Relaxed structures: P-4m2 AlInAs2(100) [zincblende (110)] on P21/m TiS3(001)

2 cells of AlInAs2(100) on 3 of TiS3(001), with [001] along [1-10]; the film is strained by +3.9% and +0.4% in the plane and −1.3% along its normal. The learned potential PET-MAD placed the film on the substrate, for up to three pairs of terminations. DFT then relaxed up to 6 Å on each side of the interface, with the rest of the substrate held and the rest of the film rigid, and the same atoms of each slab alone.

The strained slab of P-4m2 AlInAs2(100) [zincblende (110)] alone (12 Al, 24 As and 12 In atoms), relaxed in r2SCAN+rVV10:
48
Lattice="3.4028 4.9879 0 -6.8057 4.9879 0 0 0 36" pbc="T T F"
As -1.135 1.96 6.537
As -4.538 4.454 6.537
Al -0.058 7.323 7.283
Al -3.461 9.817 7.283
In -0.322 3.239 8.725
In -3.724 5.733 8.725
As -1.093 5.794 8.884
As -4.496 8.287 8.884
As -1.198 1.888 10.859
As -4.6 4.382 10.859
Al -0.292 6.997 10.916
Al -3.695 9.491 10.916
In -0.31 3.261 12.936
In -3.713 5.755 12.936
As -1.078 5.818 12.936
As -4.481 8.312 12.936
As -1.22 1.868 14.979
As -4.623 4.362 14.979
Al -0.301 6.99 14.979
Al -3.704 9.484 14.979
In -0.31 3.261 17.022
In -3.713 5.755 17.022
As -1.078 5.818 17.022
As -4.481 8.312 17.022
As -1.22 1.868 19.066
As -4.623 4.362 19.066
Al -0.301 6.99 19.065
Al -3.704 9.484 19.065
In -0.31 3.261 21.109
In -3.713 5.755 21.109
As -1.078 5.818 21.108
As -4.481 8.312 21.108
As -1.22 1.868 23.152
As -4.623 4.362 23.152
Al -0.301 6.99 23.152
Al -3.704 9.484 23.152
In -0.314 3.279 25.171
In -3.717 5.773 25.171
As -1.072 5.851 25.204
As -4.475 8.345 25.204
As -1.214 1.868 27.254
As -4.617 4.362 27.254
Al -0.292 6.993 27.299
Al -3.695 9.487 27.299
In -0.067 3.628 28.791
In -3.47 6.122 28.791
As -0.968 5.98 29.436
As -4.371 8.474 29.436

The interface (12 Al, 24 As, 12 In, 54 S and 18 Ti atoms), relaxed in r2SCAN+rVV10:
120
Lattice="3.4028 4.9879 0 -6.8057 4.9879 0 0 0 64" pbc="T T F"
S -2.558 1.92 7.498
S 0.845 1.92 7.498
S -5.95 4.876 7.495
S -2.547 4.876 7.495
S 0.856 4.876 7.495
S -2.558 6.908 7.498
Ti -0.851 0.904 8.995
Ti -4.253 5.892 8.995
Ti -0.85 5.892 8.995
S -4.253 3.399 9.895
S -0.85 3.399 9.895
S -4.253 8.387 9.895
S -5.954 5.888 10.758
S -2.551 5.888 10.758
S 0.852 5.888 10.758
Ti -2.552 3.394 11.654
Ti 0.851 3.394 11.654
Ti -2.552 8.382 11.654
S -0.851 2.369 13.143
S -4.253 7.357 13.143
S -0.851 7.357 13.143
S -4.253 4.398 13.17
S -0.851 4.398 13.17
S 2.552 4.398 13.17
S -2.552 3.06 16.232
S 0.851 3.06 16.232
S -5.955 6.018 16.204
S -2.552 6.018 16.204
S 0.851 6.018 16.204
S -2.552 8.047 16.232
Ti -0.851 2.034 17.721
Ti -4.253 7.022 17.721
Ti -0.851 7.022 17.721
S -4.253 4.532 18.618
S -0.851 4.532 18.618
S 2.552 4.532 18.618
S -2.552 2.034 19.494
S 0.851 2.034 19.494
S -2.552 7.022 19.494
Ti -5.955 4.531 20.391
Ti -2.552 4.531 20.391
Ti 0.851 4.531 20.391
S -4.253 3.506 21.88
S -0.851 3.506 21.88
S -4.253 5.535 21.907
S -0.851 5.535 21.907
S 2.552 5.535 21.907
S -4.253 8.494 21.88
S -2.552 2.167 24.941
S 0.851 2.167 24.941
S -2.552 7.155 24.941
S -2.552 4.196 24.969
S 0.851 4.196 24.969
S -2.552 9.184 24.969
Ti -4.253 3.171 26.457
Ti -0.851 3.171 26.457
Ti -4.253 8.159 26.457
S -4.256 5.661 27.345
S -0.851 0.679 27.352
S -0.848 5.672 27.351
S -2.554 3.169 28.229
S 0.851 3.169 28.228
S -2.55 8.158 28.229
Ti -5.954 5.666 29.122
Ti -2.56 5.674 29.117
Ti 0.851 5.655 29.124
S -0.853 1.687 30.646
S -0.877 4.635 30.582
S 2.568 4.637 30.63
S -4.256 4.659 30.641
S -4.26 6.692 30.591
S -0.825 6.669 30.645
As 0.665 3.852 33.643
As -2.73 6.356 33.68
In -0.206 6.231 34.219
In -3.621 8.73 34.215
Al -0.013 2.861 35.787
As -2.501 2.988 35.801
Al -3.419 5.35 35.801
As -5.908 5.483 35.798
As 0.753 3.995 37.877
As -2.649 6.491 37.883
In -0.008 6.56 37.875
In -3.413 9.056 37.874
Al -0.029 2.834 39.918
As -2.513 2.968 39.919
Al -3.432 5.328 39.918
As -5.916 5.462 39.919
As 0.748 4.006 41.961
As -2.655 6.5 41.961
In -0.02 6.563 41.962
In -3.423 9.057 41.962
Al -0.029 2.834 44.005
As -2.513 2.968 44.005
Al -3.432 5.328 44.005
As -5.916 5.462 44.005
As 0.748 4.006 46.048
As -2.655 6.5 46.048
In -0.02 6.563 46.048
In -3.423 9.057 46.048
Al -0.029 2.834 48.091
As -2.513 2.968 48.091
Al -3.432 5.328 48.091
As -5.916 5.462 48.091
As 0.748 4.006 50.134
As -2.655 6.5 50.134
In -0.02 6.563 50.134
In -3.423 9.057 50.134
Al -0.041 2.824 52.154
As -2.53 2.955 52.2
Al -3.444 5.318 52.154
As -5.933 5.449 52.2
As 0.763 4.028 54.177
As -2.64 6.522 54.177
In -0.006 6.585 54.328
In -3.409 9.079 54.328
Al -0.265 2.521 55.794
Al -3.668 5.015 55.794
As -2.595 2.889 56.508
As -5.997 5.383 56.508

The strained slab of P-4m2 AlInAs2(100) [zincblende (110)] alone (12 Al, 24 As and 12 In atoms), relaxed in r2SCAN+rVV10:
48
Lattice="3.4028 4.9879 0 -6.8057 4.9879 0 0 0 36" pbc="T T F"
As 0.64 3.85 6.565
As -2.763 6.343 6.564
In -0.261 6.202 7.209
In -3.663 8.695 7.208
Al -0.036 2.836 8.701
As -2.517 2.975 8.746
Al -3.439 5.33 8.701
As -5.92 5.468 8.745
As 0.743 3.979 10.795
As -2.658 6.473 10.795
In -0.014 6.551 10.828
In -3.417 9.045 10.828
Al -0.027 2.839 12.847
As -2.511 2.973 12.847
Al -3.43 5.333 12.847
As -5.914 5.467 12.847
As 0.75 4.011 14.89
As -2.653 6.505 14.89
In -0.019 6.568 14.89
In -3.421 9.062 14.89
Al -0.027 2.839 16.933
As -2.511 2.973 16.933
Al -3.43 5.333 16.933
As -5.914 5.467 16.933
As 0.75 4.011 18.976
As -2.653 6.505 18.976
In -0.019 6.568 18.977
In -3.421 9.062 18.977
Al -0.027 2.839 21.02
As -2.511 2.973 21.02
Al -3.43 5.333 21.02
As -5.914 5.467 21.02
As 0.75 4.011 23.062
As -2.653 6.505 23.062
In -0.019 6.568 23.063
In -3.421 9.062 23.063
Al -0.04 2.829 25.083
As -2.529 2.96 25.128
Al -3.442 5.324 25.083
As -5.932 5.454 25.128
As 0.765 4.033 27.105
As -2.638 6.527 27.105
In -0.004 6.59 27.256
In -3.407 9.084 27.256
Al -0.263 2.526 28.722
Al -3.666 5.02 28.722
As -2.593 2.894 29.436
As -5.996 5.388 29.436
